Relaxed point defects in AuScO2 (R-3m)

Each is one defect in a periodic cell, named by the atoms that it adds and removes. Nearby atoms may have rearranged, and its site needn't be the most stable one. Unless it was free, the lattice is the bulk crystal's, which may come from another functional.

Au in place of one O atom (Au17O31Sc16, charge +4, atomic moments summing to 1 μB), loosely relaxed in r2SCAN:
64
Lattice="6.4724 -3.7368 -6.0847 0 7.4737 -6.0847 6.4724 3.7368 6.0847" pbc="T T T"
Sc 3.243 5.587 -9.063
O 6.43 1.922 -8.185
O 4.958 4.585 -8.239
O 8.018 4.655 -8.181
Au 4.859 4.616 -6.175
Au 8.316 -0.516 -6.052
Au 6.427 1.941 -6.11
Au 8.047 4.665 -6.107
Au 6.484 7.47 -6.066
Au 4.871 -0.941 -6.035
Au 3.137 7.439 -6.041
Au 9.745 7.49 -6.035
Au 12.265 6.405 -5.861
Au 7.016 -2.647 -5.825
O 6.482 1.854 -4.066
O 4.854 4.643 -4.135
O 8.101 4.647 -4.061
O 4.846 -0.912 -4.016
O 8.176 -0.81 -4.011
O 3.227 1.83 -4.045
O 9.717 1.84 -4.026
O 11.252 4.5 -4.024
O 1.61 4.715 -4.023
O 3.178 7.421 -4.022
O 6.49 7.465 -4.043
O 9.676 7.454 -4.021
Sc 3.258 3.696 -3.122
Sc 6.465 3.719 -3.073
Sc 4.885 6.506 -3.135
Sc 6.494 -1.718 -2.996
Sc 4.844 0.967 -3.023
Sc 8.115 0.964 -2.967
Sc 0.002 3.703 -3.017
Sc 9.677 3.669 -2.98
Sc 11.195 6.416 -3.017
Sc 8.042 6.505 -3.027
Sc 3.251 9.323 -3.016
Sc 6.482 9.337 -3.011
Sc 1.744 6.452 -2.826
O 3.238 -0.014 -1.978
O 6.468 0.026 -2.011
O 9.747 -0.016 -1.968
O 4.85 2.812 -2.039
O 8.06 2.804 -1.985
O 11.346 2.755 -1.973
O 1.668 2.882 -1.998
O 3.318 5.536 -1.996
O 6.45 5.565 -2.039
O 9.679 5.569 -2.012
O 4.805 8.282 -2.007
O 8.086 8.38 -1.978
Au 4.866 2.756 0.003
Au 8.163 2.764 0.039
Au 6.526 5.53 0
Au 3.285 5.552 0.034
Au 9.701 5.561 0.019
Au 4.627 7.925 0.021
Au 8.028 8.434 0.045
O 4.839 2.732 2.045
O 6.512 5.614 2.039
O 8.145 2.759 2.059
Sc 4.907 4.617 3.04
Sc 8.076 4.632 3.088
O 6.486 3.703 3.989

Au in place of one O atom (Au17O31Sc16, charge +2, atomic moments summing to 1 μB), loosely relaxed in r2SCAN:
64
Lattice="6.4724 -3.7368 -6.0847 0 7.4737 -6.0847 6.4724 3.7368 6.0847" pbc="T T T"
Sc 3.245 5.581 -9.108
O 6.451 1.924 -8.223
O 4.959 4.589 -8.248
O 8.022 4.635 -8.215
Au 4.898 4.624 -6.173
Au 8.307 -0.537 -6.051
Au 6.446 1.912 -6.135
Au 9.702 1.853 -6.075
Au 1.657 4.594 -6.062
Au 8.036 4.666 -6.133
Au 3.249 7.418 -6.076
Au 6.474 7.472 -6.064
Au 9.715 7.479 -6.056
Au 4.833 -0.9 -6.049
Au 7.055 -2.705 -5.601
Au 12.368 6.369 -5.61
O 6.482 1.849 -4.074
O 4.84 4.649 -4.115
O 8.1 4.651 -4.075
O 4.834 -0.893 -4.019
O 8.192 -0.784 -4.011
O 3.218 1.841 -4.037
O 9.712 1.847 -4.037
O 11.228 4.474 -4.017
O 1.642 4.626 -4.035
O 3.254 7.444 -4.043
O 9.66 7.449 -4.027
O 6.474 7.472 -4.031
Sc 3.252 3.696 -3.073
Sc 6.463 3.724 -3.105
Sc 4.877 6.51 -3.096
Sc 6.486 -1.742 -3.029
Sc 1.591 0.889 -2.966
Sc 4.844 0.961 -3.034
Sc 8.113 0.971 -2.957
Sc 9.668 3.667 -2.963
Sc 11.211 6.436 -3.041
Sc 1.691 6.479 -3.033
Sc 8.045 6.509 -3.041
Sc 3.254 9.329 -3.021
Sc 6.481 9.35 -2.969
O 3.253 -0.025 -2.011
O 6.469 0.018 -2.019
O 9.74 -0.012 -1.992
O 4.864 2.81 -2.038
O 8.033 2.817 -1.995
O 11.334 2.766 -1.989
O 1.651 2.851 -1.985
O 3.235 5.586 -2.031
O 6.451 5.563 -2.045
O 9.68 5.572 -2.018
O 4.813 8.312 -1.994
O 8.106 8.365 -2.002
Au 4.881 2.758 0.009
Au 8.084 2.787 0.044
Au 6.491 5.555 0.005
Au 9.695 5.581 0.019
Au 4.623 7.978 0.025
O 4.851 2.741 2.055
O 8.118 2.766 2.076
O 6.504 5.607 2.054
Sc 4.908 4.622 3.069
Sc 6.471 7.435 3.064
O 6.476 3.71 4.02

Au in place of one O atom (Au17O31Sc16, charge -2, atomic moments summing to 0.8 μB), loosely relaxed in r2SCAN:
64
Lattice="6.4724 -3.7368 -6.0847 0 7.4737 -6.0847 6.4724 3.7368 6.0847" pbc="T T T"
Sc 9.59 5.526 -9.008
O 7.821 4.497 -8.798
O 4.946 4.648 -8.49
O 6.506 1.856 -8.281
Au 8.388 5.028 -6.278
Au 6.488 1.874 -6.164
Au 1.827 4.436 -6.093
Au 3.276 7.416 -6.081
Au 6.474 7.4 -6.071
Au 3.307 1.909 -5.974
Au 9.598 1.938 -6.028
Au 11.085 4.392 -6.028
Au 5.799 4.604 -6.025
Au 6.578 -2.587 -5.891
O 4.669 -0.75 -4.087
O 6.442 1.822 -4.054
O 1.753 4.414 -4.061
O 3.377 7.429 -4.075
O 8.237 -0.743 -4.036
O 9.674 1.905 -3.97
O 11.139 4.5 -3.97
O 9.619 7.406 -4.036
O 6.472 7.457 -3.993
O 3.223 1.862 -3.942
O 4.742 4.641 -3.912
O 8.133 4.637 -3.785
Sc 6.424 -1.738 -3.309
Sc 1.701 6.414 -3.279
Sc 6.446 3.74 -3.165
Sc 9.713 9.289 -3.071
Sc 8.075 0.965 -2.966
Sc 4.861 6.483 -3.024
Sc 8.055 6.483 -2.999
Sc 11.267 6.489 -3.02
Sc 6.434 9.331 -2.962
Sc 4.826 0.953 -2.942
Sc 3.267 3.698 -2.857
Sc 9.629 3.707 -2.81
O 6.448 -0.042 -2.07
O 3.2 -0.052 -2.005
O 9.721 0.02 -1.999
O 1.558 2.807 -2.005
O 11.355 2.767 -2.015
O 3.152 5.642 -2.006
O 6.431 5.577 -1.989
O 4.817 8.344 -1.976
O 8.116 8.382 -2.011
O 4.912 2.772 -1.947
O 7.968 2.758 -1.945
O 9.758 5.66 -1.921
Au 9.718 0.03 0.024
Au 11.132 3.011 -0.021
Au 1.814 3.126 0.007
Au 6.446 5.554 0.025
Au 4.858 2.724 0.083
Au 8.003 2.752 0.072
Au 6.372 9.96 0.707
O 6.462 5.559 2.049
O 4.779 2.71 2.109
O 8.056 2.768 2.091
Sc 4.842 4.609 3.045
Sc 6.449 7.444 2.953
Sc 8.038 4.622 3.124
O 6.432 3.707 4.006

Au in place of one Sc atom (Au17O32Sc15, charge -2), loosely relaxed in r2SCAN:
64
Lattice="6.4724 -3.7368 -6.0847 0 7.4737 -6.0847 6.4724 3.7368 6.0847" pbc="T T T"
O 6.472 3.732 -10.147
O 6.471 1.89 -8.164
O 4.878 4.657 -8.178
O 8.063 4.658 -8.179
Au 4.778 4.713 -6.153
Au 8.169 4.717 -6.155
Au 4.86 -0.936 -6.091
Au 8.081 -0.935 -6.092
Au 6.466 1.796 -6.136
Au 9.72 7.469 -6.091
O 4.572 4.821 -4.171
O 8.383 4.83 -4.176
O 4.835 -0.946 -4.051
O 8.108 -0.947 -4.051
O 6.47 1.603 -4.141
O 3.217 1.855 -4.058
O 9.726 1.854 -4.057
O 11.357 4.663 -4.05
O 3.225 7.495 -4.051
O 6.471 7.491 -4.056
O 9.719 7.496 -4.051
O 1.589 4.662 -4.049
Sc 6.47 -1.857 -3.091
Sc 9.684 3.736 -3.053
Sc 1.626 6.528 -3.079
Sc 4.861 6.508 -3.063
Sc 8.081 6.508 -3.062
Sc 11.317 6.529 -3.081
Sc 1.626 0.936 -3.012
Sc 11.318 0.935 -3.009
Sc 4.863 0.958 -3.039
Sc 8.077 0.957 -3.044
Sc 3.259 3.733 -3.049
Au 6.47 3.74 -2.955
Sc 6.471 9.326 -2.996
O 3.224 -0.034 -2.046
O 6.471 -0.02 -2.038
O 9.714 -0.032 -2.046
O 1.585 2.805 -2.047
O 11.354 2.805 -2.046
O 3.22 5.61 -2.037
O 9.722 5.611 -2.037
O 4.831 8.412 -2.046
O 8.11 8.414 -2.046
O 4.536 2.623 -1.912
O 8.392 2.63 -1.921
O 6.47 5.901 -1.942
Au 0.001 0 -0.001
Au 3.219 -0.004 -0.007
Au 6.469 0.001 -0.004
Au 3.236 5.604 -0.005
Au 9.704 5.604 -0.005
Au 6.471 5.686 0.049
Au 4.858 8.408 -0.005
Au 8.086 8.409 -0.004
Au 4.765 2.747 0.066
Au 8.172 2.751 0.061
O 4.882 2.809 2.085
O 8.062 2.809 2.083
O 6.471 5.576 2.074
Sc 3.236 1.865 3.034
Sc 9.707 1.865 3.034
Sc 6.471 7.471 3.038
O 6.472 3.735 4.06

Au in place of one Sc atom (Au17O32Sc15, charge -1, atomic moments summing to 1 μB), relaxed in r2SCAN:
64
Lattice="6.4724 -3.7368 -6.0847 0 7.4737 -6.0847 6.4724 3.7368 6.0847" pbc="T T T"
O 6.471 3.728 -10.142
Sc 4.861 2.804 -9.124
O 8.064 4.662 -8.201
O 6.486 1.878 -8.126
O 4.877 4.68 -8.143
Au 8.209 4.744 -6.188
Au 4.851 -0.923 -6.09
Au 8.061 -0.927 -6.091
Au 6.473 1.874 -6.087
Au 4.84 4.668 -6.109
Au 3.214 7.443 -6.088
O 8.47 4.883 -4.223
O 6.444 1.801 -4.058
O 3.219 1.853 -4.055
O 4.737 4.692 -4.089
O 4.836 -0.925 -4.048
O 8.099 -0.913 -4.05
O 9.707 1.863 -4.048
O 1.608 4.656 -4.044
O 11.382 4.685 -4.046
O 3.246 7.469 -4.048
O 6.468 7.478 -4.046
O 9.749 7.509 -4.049
Sc 6.465 -1.858 -3.099
Sc 9.711 3.762 -3.092
Sc 1.622 6.523 -3.07
Sc 4.857 6.513 -3.061
Sc 8.115 6.523 -3.102
Sc 4.825 0.945 -2.987
Sc 11.319 0.942 -3.021
Sc 8.083 0.953 -3.03
Sc 3.229 3.704 -3.001
Au 6.471 3.734 -3.045
Sc 6.476 9.326 -2.991
O 3.192 -0.042 -2.042
O 6.472 -0.01 -2.043
O 9.695 -0.003 -2.044
O 1.559 2.781 -2.045
O 8.204 2.775 -2.003
O 11.332 2.81 -2.048
O 3.233 5.603 -2.042
O 9.722 5.614 -2.037
O 6.496 5.666 -2.033
O 4.841 8.38 -2.042
O 8.105 8.393 -2.043
O 4.47 2.586 -1.869
Au 0.002 -0.001 -0.002
Au 6.47 -0.002 -0.002
Au 9.726 0.024 -0.004
Au 8.101 2.801 0.017
Au 3.239 5.604 -0.002
Au 6.474 5.6 -0.003
Au 9.71 5.604 -0.003
Au 4.884 8.399 -0.001
Au 8.097 8.393 -0.001
Au 4.736 2.727 0.096
O 6.454 5.589 2.035
O 4.878 2.805 2.108
O 8.063 2.787 2.051
Sc 3.234 1.865 3.037
Sc 9.707 1.865 3.037
Sc 8.08 4.663 3.032
Sc 6.47 7.47 3.039
O 6.471 3.74 4.053

Au in place of one Sc atom (Au17O32Sc15, charge -3, atomic moments summing to 0.8 μB), loosely relaxed in r2SCAN:
64
Lattice="6.4724 -3.7368 -6.0847 0 7.4737 -6.0847 6.4724 3.7368 6.0847" pbc="T T T"
Au 6.474 3.736 -12.16
O 6.472 3.733 -10.131
O 6.47 1.874 -8.156
O 4.854 4.668 -8.163
O 8.086 4.668 -8.162
Au 4.911 -0.932 -6.129
Au 8.033 -0.932 -6.129
Au 6.471 1.849 -6.113
Au 1.657 4.72 -6.126
Au 4.838 4.676 -6.119
Au 8.104 4.676 -6.12
Au 11.286 4.72 -6.128
Au 3.207 7.41 -6.132
Au 9.74 7.409 -6.133
O 4.88 -0.959 -4.086
O 8.061 -0.959 -4.087
O 6.47 1.718 -4.114
O 3.174 1.828 -4.126
O 9.767 1.829 -4.125
O 1.607 4.7 -4.079
O 4.723 4.742 -4.12
O 8.216 4.743 -4.12
O 11.334 4.701 -4.08
O 3.2 7.457 -4.086
O 6.472 7.542 -4.123
O 9.741 7.457 -4.086
Sc 4.874 0.97 -3.127
Sc 8.065 0.969 -3.128
Sc 3.283 3.73 -3.127
Sc 9.658 3.731 -3.128
Sc 4.873 6.498 -3.134
Sc 8.067 6.498 -3.131
Sc 6.47 -1.863 -3.039
Sc 1.633 0.94 -2.992
Sc 11.307 0.94 -2.992
Sc 1.626 6.532 -3.036
Sc 11.317 6.533 -3.039
Sc 6.47 9.316 -2.976
O 3.233 -0.072 -2.088
O 9.708 -0.073 -2.089
O 6.469 0 -2.083
O 1.565 2.832 -2.083
O 11.375 2.831 -2.083
O 3.239 5.596 -2.084
O 9.703 5.598 -2.084
O 4.787 8.438 -2.085
O 8.152 8.438 -2.084
O 4.362 2.511 -1.953
O 8.582 2.508 -1.953
O 6.469 6.196 -1.951
Au 6.473 3.771 -1.498
Au 6.472 0.036 -0.057
Au 3.269 5.572 -0.059
Au 9.677 5.573 -0.06
Au 4.583 2.62 0.071
Au 8.365 2.618 0.074
Au 6.47 5.973 0.083
O 4.888 2.812 2.073
O 8.053 2.813 2.075
O 6.471 5.576 2.081
Sc 3.237 1.867 2.937
Sc 9.703 1.867 2.938
Sc 6.47 7.47 2.963
O 6.47 3.736 4.063

Sc in place of one Au atom (Au31O64Sc33, charge +2), relaxed in r2SCAN:
128
Lattice="-12.9448 0 0 -6.4724 -11.2105 0 -6.4724 -3.7368 12.1694" pbc="T T T"
Au -8.04 -8.503 0.002
Au -14.572 -8.415 0.01
Au -11.319 -8.406 0.012
Au -12.938 -5.601 0.011
Au -9.71 -5.607 0
Au -3.24 -5.612 -0.001
Au -11.379 -2.71 0.003
O -19.411 -11.207 1.98
O -16.222 -11.218 2.023
O -12.947 -11.208 2.029
O -9.676 -11.214 2.025
O -17.826 -8.44 2.023
O -14.57 -8.413 2.045
O -11.323 -8.411 2.047
O -8.065 -8.441 2.03
O -16.18 -5.61 2.029
O -12.945 -5.601 2.047
O -9.712 -5.608 2.033
O -6.475 -5.615 2.022
O -14.549 -2.773 2.025
O -11.343 -2.765 2.03
O -8.099 -2.801 2.022
O -4.85 -2.8 2.023
Sc -16.177 -9.341 3.049
Sc -8.091 -6.538 3.03
Sc -4.857 -6.537 3.027
Sc -9.707 -3.738 3.029
Sc -6.474 -3.738 3.021
Sc -3.24 -3.737 3.026
Sc -8.089 -0.939 3.027
Sc -4.856 -0.938 3.027
Sc -17.792 -12.152 3.127
Sc -21.044 -12.15 3.097
Sc -19.419 -9.333 3.129
Sc -12.946 -9.344 3.053
Sc -9.714 -9.342 3.051
Sc -14.564 -6.54 3.053
Sc -11.327 -6.54 3.054
Sc -12.947 -3.742 3.051
O -14.574 -10.29 4.034
O -11.321 -10.289 4.037
O -16.198 -7.477 4.034
O -12.947 -7.475 4.042
O -9.695 -7.477 4.037
O -6.472 -7.464 4.043
O -14.571 -4.66 4.036
O -11.322 -4.658 4.037
O -8.092 -4.672 4.021
O -4.856 -4.672 4.018
O -9.701 -1.874 4.042
O -6.474 -1.87 4.018
O -3.241 -1.872 4.035
O -17.796 -10.275 4.061
O -8.093 -10.282 4.058
O -12.95 -1.868 4.057
Au -19.419 -13.076 6.105
Au -21.035 -10.28 6.105
Au -17.798 -10.276 6.107
Au -14.572 -10.29 6.082
Au -11.323 -10.29 6.085
Au -16.196 -7.476 6.082
Au -12.947 -7.476 6.084
Au -9.697 -7.476 6.085
Au -6.472 -7.473 6.086
Au -14.573 -4.661 6.084
Au -11.322 -4.66 6.084
Au -8.092 -4.672 6.065
Au -4.858 -4.673 6.061
Au -9.708 -1.869 6.086
Au -6.476 -1.872 6.061
Au -3.235 -1.868 6.079
O -22.645 -13.075 8.123
O -19.418 -13.08 8.148
O -16.188 -13.076 8.129
O -12.95 -13.079 8.108
O -21.036 -10.278 8.148
O -17.8 -10.278 8.149
O -14.57 -10.292 8.131
O -11.323 -10.293 8.133
O -19.418 -7.482 8.13
O -16.197 -7.473 8.131
O -12.947 -7.476 8.125
O -9.697 -7.476 8.132
O -17.801 -4.677 8.108
O -14.575 -4.661 8.132
O -11.321 -4.661 8.132
O -8.091 -4.673 8.112
Sc -4.847 -2.799 9.031
Sc -21.034 -14.012 9.138
Sc -17.801 -14.012 9.141
Sc -22.65 -11.211 9.139
Sc -19.418 -11.211 9.147
Sc -16.185 -11.212 9.141
Sc -12.948 -11.208 9.118
Sc -21.035 -8.411 9.141
Sc -17.802 -8.411 9.141
Sc -14.566 -8.41 9.113
Sc -11.328 -8.41 9.115
Sc -16.179 -5.61 9.118
Sc -12.947 -5.607 9.114
Sc -9.715 -5.609 9.118
Sc -6.476 -5.616 9.06
Sc -8.101 -2.801 9.059
O -21.043 -12.15 10.145
O -14.548 -12.182 10.144
O -11.342 -12.186 10.141
O -17.794 -12.149 10.146
O -12.947 -9.35 10.121
O -19.418 -9.336 10.146
O -16.179 -9.342 10.137
O -9.714 -9.344 10.138
O -17.823 -6.51 10.144
O -14.57 -6.539 10.121
O -11.325 -6.539 10.121
O -8.071 -6.512 10.14
O -16.223 -3.731 10.14
O -12.949 -3.742 10.137
O -9.674 -3.734 10.14
O -6.467 -3.734 10.187
Sc -25.789 -14.885 12.168
Au -16.087 -14.944 12.167
Au -11.376 -12.227 12.166
Au -12.953 -9.348 12.157
Au -14.573 -6.543 12.157
Au -11.319 -6.535 12.157
Au -8.044 -6.462 12.167
Au -16.281 -3.742 12.166
Au -12.952 -3.738 12.168
